Relaxed surfaces of PBrF2Cl2H12C3 (P1)

Miller indices refer to the conventional cell with roughly a = 9.6 Å, b = 5.7 Å, c = 5.5 Å, alpha = 87.4°, beta = 99.6°, gamma = 71.6°. A slab's termination, or an adsorbate's site, needn't be the most stable one. Unless it was free, the lattice is the bulk crystal's, which may come from another functional.

A (-111) slab (4 Br, 12 C, 8 Cl, 8 F, 48 H and 4 P atoms), relaxed in r2SCAN+rVV10 with the first 39 atoms held:
84
Lattice="7.7885 0 0 -0.5348 10.2189 0 0 0 26.7463" pbc="T T F"
H 7.421 2.476 10.594
F -0.356 9.782 10.723
H 2.472 9.429 10.906
H 4.164 9.939 10.957
H 5.51 4.055 11.068
H 3.409 0.905 11.289
H 6.062 1.586 11.276
C 3.183 10.085 11.407
C 6.8 2.361 11.484
Cl 2.213 3.908 11.61
C 6.132 3.669 11.878
H 3.509 5.736 11.982
Br 0.338 7.244 12.01
H 6.869 4.436 12.123
Cl 4.233 6.8 12.182
P -0.08 9.44 12.243
H 7.456 2.003 12.28
H 3.232 9.831 12.463
F 6.195 9.328 12.691
H 5.492 3.532 12.754
H 5.503 6.182 13.992
H 3.478 4.452 14.115
F 4.024 1.539 14.244
H 6.852 1.186 14.427
H 0.756 1.695 14.479
H 1.567 6.03 14.589
H 7.255 2.88 14.81
H 2.119 3.561 14.797
C 7.563 1.842 14.928
C 2.857 4.336 15.006
Cl 6.058 5.883 15.131
C 2.189 5.644 15.399
H 7.355 7.711 15.503
Br 4.183 9.219 15.531
H 2.927 6.412 15.644
Cl 0.29 8.775 15.704
H 3.513 3.979 15.801
H 7.613 1.587 15.985
H 1.549 5.507 16.275
H 2.83 0.303 6.973
H 6.344 7.396 6.963
H 0.216 8.009 6.951
H 5.203 2.302 7.211
F 3.465 7.781 7.181
H 6.651 9.134 7.22
C 7.021 8.126 7.404
H 1.066 1.862 7.862
C 2.595 0.335 8.04
Cl 5.833 1.982 8.282
H 2.651 2.502 8.287
H 1.383 9.725 8.251
C 1.969 1.662 8.442
Br 4.261 5.296 8.517
H 7.099 7.954 8.476
H 3.522 0.16 8.59
H 7.269 3.956 8.696
Cl 0.332 4.926 8.738
P 3.805 7.495 8.697
F 2.315 7.361 9.204
H 1.694 1.659 9.499
H 1.612 4.26 10.512
P 4.31 1.202 15.77
F 2.798 1.099 16.219
H 1.566 8.143 17.539
F 0.275 3.486 17.812
H 7.446 6.241 17.762
H 4.675 3.75 17.948
H 5.461 7.824 17.905
H 3.025 3.142 18.11
H 3.335 4.897 18.2
C 3.721 3.909 18.447
H 6.064 5.456 18.523
C 6.786 6.266 18.633
Cl 2.205 7.815 18.62
C 6.087 7.609 18.773
H 6.8 8.429 18.872
H 3.529 9.702 18.872
Cl 4.799 0.533 19.048
Br 0.897 0.952 19.142
P 0.419 3.125 19.346
H 3.863 3.82 19.522
H 7.407 6.051 19.507
F 6.665 3.005 19.662
H 5.444 7.629 19.655

A (1-10) slab (4 Br, 12 C, 8 Cl, 8 F, 48 H and 4 P atoms), relaxed in r2SCAN+rVV10 with the first 35 atoms held:
84
Lattice="5.6434 0 0 1.4908 12.4427 0 0 0 30.0165" pbc="T T F"
P 1.573 5.079 12.389
H 5.146 2.222 12.549
H 4.595 3.914 12.661
C 4.641 2.955 13.176
Br 6.011 6.783 13.221
H 3.624 2.625 13.383
C 6.07 10.875 13.397
H 3.951 11.357 13.492
H 3.523 0.311 13.65
H 5.976 9.826 13.686
H 3.065 8.861 13.806
H 1.372 11.247 13.8
C 4.9 11.7 13.909
H 5.177 3.071 14.116
F 1.139 1.146 14.932
H 4.813 11.622 14.994
Cl 3.283 8.757 15.084
H 3.249 6.504 15.373
Cl 3.241 5.209 15.513
F 3.073 2.009 15.994
H 6.336 7.024 16.299
P 1.775 1.19 16.38
H 6.839 10.776 16.54
H 4.797 0.025 16.652
Br 0.569 2.895 17.212
C 6.334 11.509 17.168
C 6.272 6.987 17.388
H 5.316 11.18 17.374
H 4.152 7.468 17.483
H 5.216 8.865 17.642
H 6.178 5.937 17.677
H 3.266 4.973 17.797
H 1.574 7.359 17.791
C 5.102 7.811 17.9
H 6.869 11.625 18.107
F 6.465 9.044 7.015
Cl 1.636 0.695 7.567
H 0.631 1.457 7.825
F 2.755 9.791 8.146
H 4.341 7.667 8.204
H 5.175 3.147 8.409
H 4.933 5.998 8.367
P 1.389 9.077 8.49
C 4.334 6.779 8.834
H 4.412 1.609 8.877
H 2.77 3.527 9.041
H 3.31 6.43 8.954
C 4.724 2.593 9.24
Br 5.905 10.869 9.247
H 1.643 0.25 9.82
C 3.535 3.361 9.803
H 4.746 7.017 9.813
H 5.494 2.445 9.999
H 3.85 4.334 10.178
H 3.076 2.812 10.626
F 0.937 5.027 10.935
Cl 1.766 0.233 11.112
H 3.2 10.396 11.4
Cl 3.109 9.103 11.495
F 2.865 5.905 11.988
H 6.136 10.913 12.307
H 5.017 7.744 18.987
Cl 3.461 4.892 19.079
F 2.399 9.054 19.22
Cl 3.376 1.371 19.328
H 3.405 2.672 19.295
F 3.505 11.1 19.577
H 0.542 3.903 20.409
H 1.288 6.758 20.389
P 2.943 9.899 20.445
H 0.511 2.149 20.582
C 0.58 3.088 21.135
Br 6.661 10.813 21.108
H 5.448 6.286 21.241
C 6.441 6.716 21.36
H 2.752 0.8 21.546
H 1.562 3.121 21.612
H 4.127 3.211 21.706
H 6.35 7.718 21.774
H 1.381 6.092 22.034
C 5.116 3.203 22.173
Cl 2.496 0.2 22.661
H 5.207 4.121 22.756
H 5.137 2.363 22.868
